Relaxed structures from a DFT study of these cases:
- W on Ga's site with added H near the interface of amorphous Al2O3 on amorphous InGaZnO4
- W on Ga's site near the interface of amorphous Al2O3 on amorphous InGaZnO4

They can include metastable forms and reference structures, such as a clean host or a free molecule. Learned potentials proposed many of the starting structures, and made any amorphous part.

A periodic cell (Al52Ga19HIn20O158WZn20, charge +4), relaxed in HSE06:
271
Lattice="11 0 0 0 11 0 0 0 25.6374" pbc="T T T"
O 7.553 9.454 0.214
O 0.235 9.89 0.209
Ga 8.305 3.726 0.278
In 2.584 3.909 0.514
O 5.667 7.177 0.625
Zn 6.915 0.22 0.676
Zn 3.529 0.521 0.664
Ga 5.684 5.292 1.029
In 9.386 9.055 0.999
O 9.007 5.259 1.13
In 10.959 6.105 1.114
In 3.552 7.477 1.065
O 1.379 7.698 1.119
O 5.815 3.208 1.167
O 3.836 5.351 1.349
O 9.078 2.619 1.57
Zn 10.977 2.868 1.6
O 0.399 0.937 1.721
O 3.091 2.157 1.725
O 3.273 9.889 1.709
Zn 1.413 9.639 1.79
O 0.945 4.428 2.18
O 5.762 0.263 2.351
O 8.748 10.565 2.429
Ga 5.645 2.08 2.533
O 9.65 7.516 2.47
O 6.385 5.554 2.818
Zn 8.458 5.81 2.935
Ga 10.308 0.295 3.025
O 4.279 7.713 3.038
Zn 8.708 2.852 3.405
Ga 2.773 1.992 3.507
O 0.352 9.723 3.454
In 4.218 9.883 3.546
O 1.063 6.68 3.697
O 7.039 2.078 3.792
Zn 4.935 4.679 3.841
O 4.532 2.675 3.935
Ga 1.389 4.855 3.942
Ga 10.745 7.946 3.877
In 6.066 7.347 4.126
In 7.34 10.912 4.067
Zn 2.892 7.085 4.207
O 9.36 4.397 4.343
O 10.013 1.451 4.428
O 1.583 2.994 4.447
O 6.011 9.383 4.415
O 2.906 0.432 4.498
O 3.207 5.158 4.588
O 7.964 6.844 4.844
Zn 1.47 10.055 5.021
O 2.913 8.801 5.088
Ga 5.786 2.427 5.415
Zn 10.773 3.189 5.374
O 6.242 4.233 5.414
O 8.691 10.091 5.476
O 10.637 8.122 5.675
O 6.549 0.871 5.912
O 0.81 4.897 5.906
In 8.251 5.027 5.959
O 5.163 6.93 5.98
In 9.778 0.568 6.408
In 2.687 4.011 6.395
In 8.657 8.21 6.406
Zn 2.878 0.878 6.591
O 4.298 2.519 6.704
Zn 0.292 6.565 6.672
O 0.757 10.725 6.698
Zn 5.579 5.294 6.941
In 3.832 8.219 6.856
O 9.779 2.657 7.018
O 4.154 10.373 7.225
O 9.382 6.306 7.311
O 1.788 2.417 7.383
O 1.684 7.707 7.594
In 6.479 10.725 7.574
O 3.812 5.216 7.748
O 7.094 8.694 7.689
O 7.284 4.555 7.834
Ga 0.805 9.336 7.903
O 8.486 0.457 8.086
In 8.066 2.587 8.51
Ga 4.432 2.28 8.553
O 6.166 1.742 8.71
In 0.242 2.999 8.686
O 10.126 9.097 8.667
O 4.197 8.227 8.937
Zn 8.663 5.496 8.968
Ga 3.941 10.114 9.103
O 3.508 0.916 9.365
O 1.975 9.687 9.37
Ga 4.054 5.219 9.527
In 6.332 8.086 9.501
O 10.995 1.143 9.575
O 9.433 3.791 9.602
Zn 2.111 7.636 9.576
O 5.836 10.208 9.649
In 9.423 10.92 9.904
Zn 1.695 0.517 10.014
O 4.253 3.449 9.992
O 1.569 3.978 9.985
Ga 9.957 7.957 10.137
O 5.511 6.221 10.204
O 8.3 7.05 10.195
O 0.403 6.915 10.418
Zn 6.253 0.962 10.562
O 8.149 1.453 10.585
O 3.064 6.312 10.699
Ga 2.771 3.043 11.106
O 9.746 9.405 11.313
In 1.034 5.291 11.616
O 2.158 1.421 11.695
O 5.654 8.381 11.739
In 9.172 2.764 11.791
W 4.574 6.931 11.861
O 3.339 10.019 12.01
H 3.074 10.967 11.98
Zn 8.04 6.315 12.061
O 5.42 1.04 12.269
O 10.899 3.648 12.33
O 2.865 4.287 12.433
O 8.105 4.508 12.429
Zn 5.2 10.156 12.675
O 10.144 0.98 12.852
O 5.457 5.895 12.892
O 3.306 7.544 12.988
Ga 0.941 1.293 13.078
Ga 9.88 9.105 13.125
O 8.385 7.844 13.21
Ga 2.259 9.191 13.325
O 0.568 8.324 13.447
O 0.469 5.67 13.639
Ga 6.048 1.915 13.712
O 7.876 2.168 13.769
Zn 4.039 4.301 13.885
O 1.557 10.801 13.977
O 5.869 3.691 14.107
Al 0.047 4.024 14.132
Al 7.746 4.046 14.1
O 6.39 10.056 14.229
O 1.06 2.576 14.325
Ga 7.185 8.424 14.445
Al 0.574 7.024 14.69
O 9.466 9.884 14.721
In 9.341 1.026 14.85
O 9.427 3.831 14.906
O 7.483 5.612 15.037
O 3.178 9.173 15.012
O 5.353 1.378 15.394
O 4.116 5.753 15.366
O 5.715 7.583 15.378
Al 3.707 7.539 15.525
O 2.012 6.813 15.632
O 3.179 3.461 15.717
Al 2.062 10.449 15.685
Al 5.842 5.692 15.825
O 10.187 7.251 15.762
Al 6.218 10.904 15.804
O 0.736 4.296 16.04
Al 1.418 2.531 16.075
Al 2.44 5.092 16.107
Al 8.631 6.438 16.157
O 8.056 8.253 16.218
O 7.862 0.3 16.29
O 2.332 1.048 16.292
Al 9.889 8.998 16.266
O 0.572 9.652 16.332
O 10.564 1.882 16.442
Al 4.662 2.741 16.409
Al 9.774 3.526 16.712
O 5.766 4.117 16.775
O 5.527 9.715 16.88
Al 6.442 8.151 17.072
O 8.934 5.095 17.248
O 8.063 2.796 17.287
O 6.727 6.352 17.406
O 3.948 7.676 17.381
O 2.764 10.17 17.612
Al 7.268 4.314 17.687
Al 7.908 1.148 17.84
O 4.332 1.969 17.932
O 2.526 5.238 17.858
Al 4.194 9.329 17.949
O 1.573 2.6 18.03
Al 1.037 9.6 18.044
Al 2.679 1.091 18.137
O 10.118 9.097 18.34
Al 2.723 6.87 18.434
O 10.35 3.492 18.501
O 1.368 7.973 18.567
O 6.484 0.512 18.658
Al 10.922 1.781 18.668
Al 1.174 4.3 18.662
O 0.905 0.197 18.798
O 9.361 0.807 18.757
O 6.768 8.456 18.78
O 0.138 5.739 18.856
Al 9.484 5.033 19.222
Al 7.233 6.739 19.236
O 8.975 6.837 19.3
Al 10.714 7.415 19.252
O 7.48 4.751 19.381
Al 5.136 1.508 19.489
Al 9.483 10.271 19.611
O 4.564 9.329 19.681
O 3.377 0.861 19.849
Al 6.389 9.952 19.85
O 3.462 6.728 20.007
O 0.493 1.893 20.429
O 1.886 4.241 20.355
O 5.949 6.371 20.4
O 5.997 2.797 20.461
O 8.02 10.164 20.508
Al 0.994 0.169 20.704
Al 6.142 4.603 20.843
Al 4.862 7.748 20.814
O 2.097 9.749 20.83
O 5.583 0.35 20.896
O 9.79 4.705 20.937
O 0.133 7.463 20.968
O 10.486 10.287 21.012
Al 3.772 10.473 20.971
Al 2.952 5.457 21.116
Al 1.301 2.988 21.484
O 6.223 8.787 21.471
O 4.374 4.546 21.673
Al 6.609 1.663 21.832
Al 0.064 5.777 21.818
Al 1.677 8.165 21.773
O 3.613 8.25 22.032
O 8.271 2.343 22.245
O 1.819 6.277 22.18
Al 7.612 9.625 22.151
O 7.197 4.84 22.322
Al 8.889 4.194 22.396
O 0.988 0.442 22.507
O 2.679 2.432 22.507
O 0.432 3.964 22.631
Al 10.613 10.213 22.84
O 3.867 10.937 22.759
Al 4.131 3.332 22.939
O 7.008 0.109 23.014
O 9.078 9.066 22.976
O 5.6 2.369 23.137
O 9.779 5.929 23.071
Al 2.449 0.826 23.303
O 0.773 8.841 23.258
O 5.042 6.46 23.588
Al 6.585 5.757 23.714
Al 9.279 7.448 23.747
Al 4.146 7.92 23.656
Al 5.356 10.842 23.734
Al 8.693 1.702 23.858
O 9.996 0.519 24.154
O 9.325 3.529 24.207
O 7.587 7.16 24.193
O 5.359 9.137 24.241
Al 0.115 3.899 24.325
O 4.051 3.446 24.703
O 2.833 8.061 24.789
O 2.129 0.496 24.96
Al 5.71 2.617 25.025
Al 1.035 8.38 24.994
O 6.699 4.612 25.11
O 5.19 0.794 25.239
O 7.494 1.951 25.169
O 1.018 5.098 25.219
O 10.274 7.631 25.206
Al 6.54 8.209 25.179
O 0.597 2.545 25.335
Al 0.42 0.719 25.473

A periodic cell (Al52Ga19HIn20O158WZn20, charge +4), relaxed in HSE06:
271
Lattice="11 0 0 0 11 0 0 0 25.6374" pbc="T T T"
O 7.537 9.469 0.231
O 0.219 9.909 0.216
Ga 8.286 3.729 0.291
In 2.562 3.939 0.513
O 5.65 7.195 0.621
Zn 6.885 0.236 0.653
Zn 3.507 0.564 0.66
Ga 5.673 5.311 1.021
In 9.375 9.075 1.011
O 8.978 5.288 1.085
In 10.935 6.123 1.093
In 3.536 7.49 1.058
O 1.367 7.719 1.119
O 5.817 3.231 1.168
O 3.826 5.371 1.349
O 9.065 2.645 1.603
Zn 10.969 2.893 1.608
O 0.389 0.959 1.726
O 3.077 2.191 1.712
O 3.269 9.938 1.718
Zn 1.412 9.664 1.787
O 0.923 4.476 2.163
O 5.796 0.299 2.362
Ga 5.723 2.118 2.548
O 9.652 7.528 2.468
O 8.774 10.567 2.47
O 6.373 5.579 2.809
Zn 8.465 5.783 2.92
O 4.266 7.745 3.03
Ga 10.333 0.309 3.053
Ga 2.807 2.014 3.494
Zn 8.81 2.862 3.479
O 0.38 9.743 3.471
In 4.198 9.909 3.556
O 1.068 6.702 3.721
O 7.098 2.111 3.816
Zn 4.934 4.707 3.838
O 4.567 2.691 3.932
Ga 1.342 4.871 3.948
Ga 10.753 7.968 3.866
In 6.062 7.375 4.098
In 7.33 10.935 4.054
Zn 2.894 7.102 4.208
O 9.384 4.496 4.271
O 1.594 3.028 4.364
O 5.992 9.414 4.425
O 2.908 0.47 4.523
O 10.079 1.452 4.484
O 3.212 5.18 4.599
O 7.936 6.867 4.852
O 2.904 8.822 5.093
Zn 1.463 10.079 5.07
Ga 5.803 2.478 5.418
O 6.261 4.27 5.417
O 8.634 10.112 5.5
Zn 0.089 3.004 5.612
O 10.63 8.167 5.667
O 6.567 0.936 5.938
O 0.849 4.933 5.923
In 8.322 5.027 5.925
O 5.149 6.951 5.956
In 9.751 0.547 6.431
In 8.637 8.203 6.362
In 2.756 4.152 6.45
Zn 2.925 0.953 6.601
O 4.284 2.595 6.737
Zn 0.313 6.619 6.657
In 3.858 8.261 6.845
O 0.729 10.732 6.751
Zn 5.652 5.362 6.936
O 9.771 2.656 7.055
O 1.632 2.507 7.174
O 4.178 10.403 7.189
O 9.415 6.332 7.279
O 1.688 7.753 7.629
In 6.511 10.751 7.557
O 7.119 8.732 7.677
O 7.343 4.593 7.819
O 3.929 5.248 7.859
Ga 0.819 9.379 7.987
O 8.51 0.457 8.14
In 8.098 2.617 8.473
Ga 4.495 2.382 8.585
O 6.208 1.827 8.739
In 0.26 2.974 8.724
Zn 8.708 5.574 8.943
O 4.244 8.257 8.918
O 10.21 9.129 8.874
Ga 3.957 10.171 9.06
O 3.456 1.01 9.212
O 2.046 9.73 9.415
In 6.389 8.16 9.495
O 9.439 3.821 9.619
Ga 4.317 5.33 9.626
Zn 2.162 7.666 9.588
O 5.82 10.299 9.602
O 0.05 1.144 9.666
O 1.553 4.001 9.998
In 9.47 10.902 9.972
Zn 1.772 0.522 10.128
O 4.317 3.529 10.056
O 8.373 7.086 10.189
O 5.75 6.291 10.273
Ga 10.018 7.966 10.353
O 0.502 6.934 10.504
Zn 6.294 0.995 10.561
O 8.189 1.433 10.628
O 3.248 6.462 10.757
Ga 2.807 3.124 11.105
O 9.715 9.408 11.529
O 5.861 8.484 11.642
O 2.256 1.497 11.712
In 9.107 2.906 11.677
In 0.95 5.247 11.659
Zn 7.386 6.174 11.777
W 4.463 7.318 11.936
O 3.556 9.229 11.951
O 5.383 1.071 12.232
O 10.89 3.502 12.376
O 8.068 4.537 12.399
O 2.785 4.348 12.451
H 8.398 8.366 12.538
Zn 5.164 10.216 12.585
O 5.462 6.152 12.805
O 10.279 0.753 12.92
Ga 1.029 1.399 13.044
O 8.023 7.663 13.096
Ga 10.526 9.874 13.22
O 3.382 7.307 13.425
Ga 2.372 9.089 13.355
O 0.649 8.344 13.451
O 0.335 5.649 13.633
Ga 6.009 1.946 13.687
O 7.861 2.156 13.72
Zn 4.162 4.609 13.695
O 1.493 10.719 13.856
O 5.86 3.741 13.989
Al 7.723 4.07 14.071
Al 10.999 4.002 14.188
O 6.309 10.074 14.213
O 1.017 2.559 14.375
Ga 7.073 8.432 14.441
Al 0.514 7.023 14.665
O 9.454 9.908 14.72
In 9.255 1.075 14.916
O 9.369 3.783 14.911
O 7.441 5.598 15.048
O 3.173 9.209 15.059
O 5.31 1.419 15.362
O 4.098 5.687 15.404
Al 3.659 7.488 15.422
O 5.658 7.569 15.392
O 1.952 6.768 15.615
O 10.133 7.248 15.747
Al 2.014 10.422 15.678
O 3.085 3.431 15.8
Al 6.139 10.92 15.788
Al 5.814 5.687 15.868
Al 1.407 2.53 16.114
O 0.651 4.284 16.053
Al 2.402 5.067 16.112
Al 8.581 6.437 16.157
O 7.998 8.262 16.176
Al 9.838 8.99 16.239
O 7.783 0.307 16.29
O 2.273 1.013 16.27
O 0.534 9.631 16.31
Al 4.591 2.746 16.416
O 10.523 1.872 16.471
Al 9.761 3.534 16.73
O 5.747 4.088 16.769
O 5.48 9.724 16.876
Al 6.391 8.158 17.065
O 8.9 5.09 17.246
O 8.046 2.779 17.295
O 3.899 7.656 17.347
O 6.703 6.355 17.405
O 2.712 10.161 17.625
Al 7.246 4.288 17.69
Al 7.858 1.138 17.853
O 4.289 1.928 17.924
O 2.472 5.227 17.863
Al 4.14 9.303 17.926
O 1.534 2.579 18.04
Al 0.985 9.587 18.035
Al 2.634 1.059 18.14
O 10.077 9.092 18.327
Al 2.686 6.865 18.416
O 10.317 3.488 18.518
O 1.324 7.962 18.557
O 6.441 0.505 18.669
Al 10.876 1.77 18.671
Al 1.137 4.289 18.68
O 0.855 0.185 18.794
O 9.316 0.795 18.759
O 6.737 8.456 18.769
O 0.1 5.729 18.872
Al 9.446 5.03 19.233
Al 7.198 6.74 19.23
O 8.938 6.835 19.296
Al 10.679 7.407 19.252
O 7.449 4.743 19.379
Al 5.087 1.495 19.494
Al 9.447 10.26 19.611
O 4.526 9.319 19.665
Al 6.348 9.946 19.845
O 3.327 0.85 19.858
O 3.424 6.726 19.995
O 0.457 1.888 20.429
O 1.86 4.229 20.359
O 5.911 6.366 20.386
O 5.956 2.791 20.456
O 7.981 10.155 20.503
Al 0.96 0.165 20.7
Al 6.106 4.601 20.841
Al 4.824 7.744 20.8
O 2.055 9.739 20.825
O 5.539 0.341 20.899
O 9.751 4.709 20.946
O 0.092 7.465 20.97
O 10.449 10.289 21.012
Al 3.733 10.454 20.973
Al 2.919 5.456 21.109
Al 1.27 2.979 21.487
O 6.188 8.78 21.461
O 4.343 4.549 21.672
Al 6.577 1.66 21.829
Al 0.031 5.778 21.821
Al 1.639 8.164 21.77
O 3.584 8.26 22.023
Al 7.575 9.622 22.147
O 8.236 2.348 22.245
O 1.787 6.282 22.172
O 7.163 4.848 22.317
Al 8.851 4.198 22.401
O 0.959 0.445 22.503
O 2.651 2.434 22.512
O 0.406 3.968 22.627
Al 10.579 10.22 22.839
O 3.831 10.932 22.762
Al 4.101 3.337 22.94
O 6.976 0.111 23.006
O 9.045 9.074 22.976
O 5.57 2.371 23.135
O 9.753 5.934 23.08
Al 2.418 0.828 23.302
O 0.743 8.848 23.257
O 5.013 6.475 23.581
Al 4.127 7.94 23.648
Al 6.556 5.771 23.709
Al 5.325 10.858 23.73
Al 9.256 7.458 23.75
Al 8.674 1.716 23.857
O 9.971 0.527 24.156
O 9.298 3.534 24.202
O 7.561 7.173 24.19
O 5.345 9.152 24.238
Al 0.088 3.914 24.321
O 4.031 3.463 24.704
O 2.816 8.087 24.786
O 2.103 0.513 24.96
Al 5.693 2.643 25.022
Al 1.016 8.402 24.995
O 6.669 4.617 25.096
O 5.171 0.813 25.237
O 7.478 1.962 25.172
O 1.001 5.117 25.2
O 10.254 7.653 25.206
Al 6.525 8.227 25.179
O 0.566 2.562 25.337
Al 0.396 0.738 25.478

A periodic cell (Al52Ga19HIn20O158WZn20, charge +3, net moment 1 μB), relaxed in HSE06:
271
Lattice="11 0 0 0 11 0 0 0 25.6374" pbc="T T T"
O 7.56 9.461 0.197
O 0.24 9.895 0.193
Ga 8.3 3.74 0.278
In 2.579 3.912 0.514
O 5.664 7.176 0.603
Zn 6.934 0.227 0.69
Zn 3.536 0.527 0.671
Ga 5.678 5.293 1.029
In 9.391 9.06 0.997
O 9.003 5.274 1.117
In 10.962 6.111 1.122
In 3.55 7.489 1.062
O 1.379 7.705 1.103
O 5.811 3.212 1.157
O 3.829 5.363 1.321
O 9.074 2.632 1.562
Zn 10.975 2.868 1.604
O 0.39 0.937 1.71
O 3.083 2.163 1.72
O 3.276 9.884 1.696
Zn 1.413 9.643 1.787
O 0.948 4.429 2.167
O 5.761 0.276 2.336
O 8.741 10.582 2.402
Ga 5.651 2.092 2.535
O 9.656 7.522 2.46
O 6.381 5.552 2.808
Zn 8.46 5.809 2.939
Ga 10.303 0.295 3.024
O 4.278 7.714 3.03
Zn 8.717 2.854 3.409
O 0.348 9.725 3.444
Ga 2.774 1.999 3.507
In 4.208 9.886 3.547
O 1.067 6.684 3.666
O 7.043 2.087 3.787
O 4.532 2.68 3.93
Zn 4.948 4.688 3.867
Ga 1.386 4.859 3.938
Ga 10.747 7.944 3.875
In 6.067 7.353 4.124
In 7.337 10.92 4.065
Zn 2.896 7.084 4.212
O 9.367 4.412 4.325
O 10.012 1.463 4.413
O 1.573 2.998 4.433
O 6.01 9.389 4.394
O 2.9 0.433 4.486
O 3.205 5.159 4.581
O 7.968 6.846 4.831
Zn 1.462 10.054 5.023
O 2.91 8.803 5.081
Ga 5.778 2.432 5.422
Zn 10.779 3.198 5.38
O 6.239 4.237 5.422
O 8.711 10.097 5.443
O 10.646 8.125 5.671
O 6.528 0.865 5.898
O 0.815 4.913 5.891
In 8.259 5.027 5.958
O 5.144 6.927 5.965
In 9.777 0.577 6.401
In 2.687 4.031 6.406
In 8.656 8.219 6.398
Zn 2.856 0.881 6.6
O 4.286 2.527 6.703
Zn 0.29 6.57 6.687
O 0.763 10.736 6.702
In 3.828 8.222 6.861
O 9.771 2.673 7.012
Zn 5.59 5.317 6.96
O 4.139 10.377 7.231
O 9.386 6.313 7.31
O 1.77 2.432 7.373
O 1.687 7.71 7.6
In 6.461 10.735 7.576
O 7.078 8.707 7.669
O 7.279 4.568 7.843
O 3.816 5.226 7.769
Ga 0.805 9.338 7.905
O 8.477 0.467 8.073
In 8.056 2.596 8.5
Ga 4.423 2.29 8.553
O 6.153 1.74 8.705
In 0.236 3.013 8.687
O 10.124 9.101 8.669
O 4.188 8.227 8.949
Zn 8.663 5.505 8.966
Ga 3.927 10.122 9.11
O 3.484 0.932 9.361
O 1.968 9.697 9.379
In 6.337 8.094 9.497
O 10.967 1.176 9.623
O 9.425 3.795 9.615
Ga 4.05 5.225 9.55
Zn 2.125 7.644 9.584
O 5.811 10.214 9.669
In 9.404 10.914 9.893
Zn 1.671 0.527 10.007
O 4.263 3.45 10.006
O 1.583 3.977 9.99
Ga 9.965 7.957 10.14
O 5.504 6.226 10.242
O 8.31 7.048 10.206
O 0.42 6.925 10.432
Zn 6.246 0.968 10.563
O 8.136 1.452 10.59
O 3.065 6.319 10.734
Ga 2.777 3.029 11.106
O 9.764 9.405 11.324
In 1.056 5.3 11.618
O 2.162 1.408 11.703
In 9.194 2.779 11.745
O 5.662 8.383 11.782
W 4.59 6.929 11.891
Zn 8.054 6.298 12.045
O 3.335 10.006 12.019
H 3.059 10.952 11.978
O 5.409 1.048 12.278
O 10.911 3.656 12.326
O 2.866 4.265 12.444
O 8.111 4.493 12.439
Zn 5.203 10.162 12.663
O 10.142 1.004 12.864
O 5.472 5.894 12.925
O 3.314 7.526 13.039
Ga 0.942 1.289 13.079
Ga 9.883 9.086 13.125
O 8.395 7.82 13.224
Ga 2.262 9.177 13.332
O 0.573 8.313 13.467
Ga 6.044 1.911 13.721
O 0.49 5.659 13.657
O 7.866 2.159 13.802
Zn 4.045 4.296 13.881
O 1.551 10.792 13.981
O 5.866 3.687 14.13
Al 0.05 4.013 14.12
Al 7.755 4.028 14.105
O 6.391 10.05 14.23
O 1.062 2.571 14.334
Ga 7.178 8.413 14.431
Al 0.58 7.014 14.703
O 9.472 9.88 14.718
In 9.344 1.023 14.849
O 9.439 3.826 14.91
O 7.488 5.592 15.048
O 3.175 9.172 15.027
O 5.352 1.368 15.406
O 4.114 5.739 15.373
O 5.716 7.57 15.376
Al 3.706 7.529 15.508
O 3.177 3.45 15.73
O 2.013 6.806 15.653
Al 2.055 10.444 15.685
Al 5.842 5.674 15.818
O 10.19 7.244 15.772
Al 6.225 10.896 15.803
Al 1.422 2.524 16.082
O 0.736 4.285 16.068
Al 2.443 5.082 16.115
Al 8.632 6.432 16.156
O 8.055 8.246 16.215
O 7.869 0.287 16.296
O 2.331 1.039 16.299
Al 9.886 8.994 16.259
O 0.568 9.649 16.34
Al 4.663 2.733 16.414
O 10.569 1.874 16.456
Al 9.791 3.527 16.711
O 5.763 4.109 16.787
O 5.53 9.708 16.878
Al 6.44 8.141 17.065
O 8.069 2.792 17.285
O 8.94 5.092 17.251
O 6.731 6.343 17.405
O 3.954 7.668 17.377
O 2.764 10.164 17.623
Al 7.273 4.309 17.684
Al 7.911 1.145 17.839
O 4.33 1.961 17.938
O 2.533 5.23 17.866
Al 4.196 9.321 17.942
O 1.578 2.592 18.038
Al 1.037 9.594 18.049
Al 2.679 1.082 18.142
Al 2.728 6.867 18.429
O 10.121 9.09 18.35
O 10.353 3.488 18.505
O 1.371 7.965 18.566
O 6.486 0.508 18.656
Al 10.923 1.776 18.662
Al 1.174 4.295 18.658
O 0.902 0.192 18.8
O 9.361 0.804 18.761
O 6.77 8.45 18.775
O 0.138 5.735 18.853
Al 9.485 5.028 19.221
Al 7.233 6.734 19.23
Al 10.713 7.411 19.25
O 8.975 6.831 19.301
O 7.483 4.743 19.38
Al 5.136 1.499 19.491
Al 9.485 10.268 19.614
O 4.567 9.323 19.676
Al 6.391 9.944 19.845
O 3.375 0.852 19.855
O 3.464 6.726 20.005
O 0.491 1.891 20.429
O 1.882 4.24 20.353
O 5.948 6.363 20.391
O 5.999 2.789 20.458
O 8.02 10.158 20.505
Al 0.994 0.169 20.704
Al 6.143 4.596 20.838
Al 4.865 7.741 20.812
O 2.091 9.743 20.822
O 5.584 0.341 20.893
O 9.792 4.7 20.935
O 0.133 7.459 20.965
O 10.485 10.291 21.016
Al 3.771 10.459 20.973
Al 2.953 5.453 21.111
Al 1.299 2.987 21.482
O 6.228 8.778 21.464
O 4.373 4.537 21.661
Al 6.611 1.656 21.832
Al 0.066 5.774 21.817
Al 1.675 8.165 21.769
O 3.616 8.264 22.023
Al 7.611 9.622 22.149
O 8.27 2.342 22.242
O 1.823 6.28 22.175
O 7.196 4.84 22.316
Al 8.886 4.196 22.394
O 0.994 0.44 22.506
O 2.679 2.432 22.5
O 0.438 3.969 22.63
Al 10.613 10.216 22.842
O 3.868 10.937 22.758
Al 4.131 3.33 22.934
O 7.004 0.105 23.006
O 9.078 9.067 22.971
O 5.6 2.368 23.131
O 9.776 5.932 23.063
Al 2.453 0.829 23.304
O 0.773 8.841 23.251
O 5.039 6.46 23.547
Al 4.148 7.921 23.648
Al 6.58 5.76 23.707
Al 9.278 7.449 23.745
Al 5.356 10.843 23.736
Al 8.698 1.712 23.859
O 9.997 0.524 24.146
O 9.323 3.536 24.197
O 7.583 7.164 24.18
O 5.363 9.135 24.231
Al 0.113 3.907 24.325
O 4.048 3.445 24.695
O 2.833 8.062 24.775
O 2.135 0.507 24.959
Al 5.708 2.616 25.022
Al 1.035 8.381 24.989
O 6.695 4.615 25.1
O 5.191 0.797 25.234
O 7.495 1.955 25.161
O 1.014 5.108 25.212
O 10.273 7.635 25.198
Al 6.545 8.215 25.175
O 0.592 2.549 25.328
Al 0.423 0.724 25.472
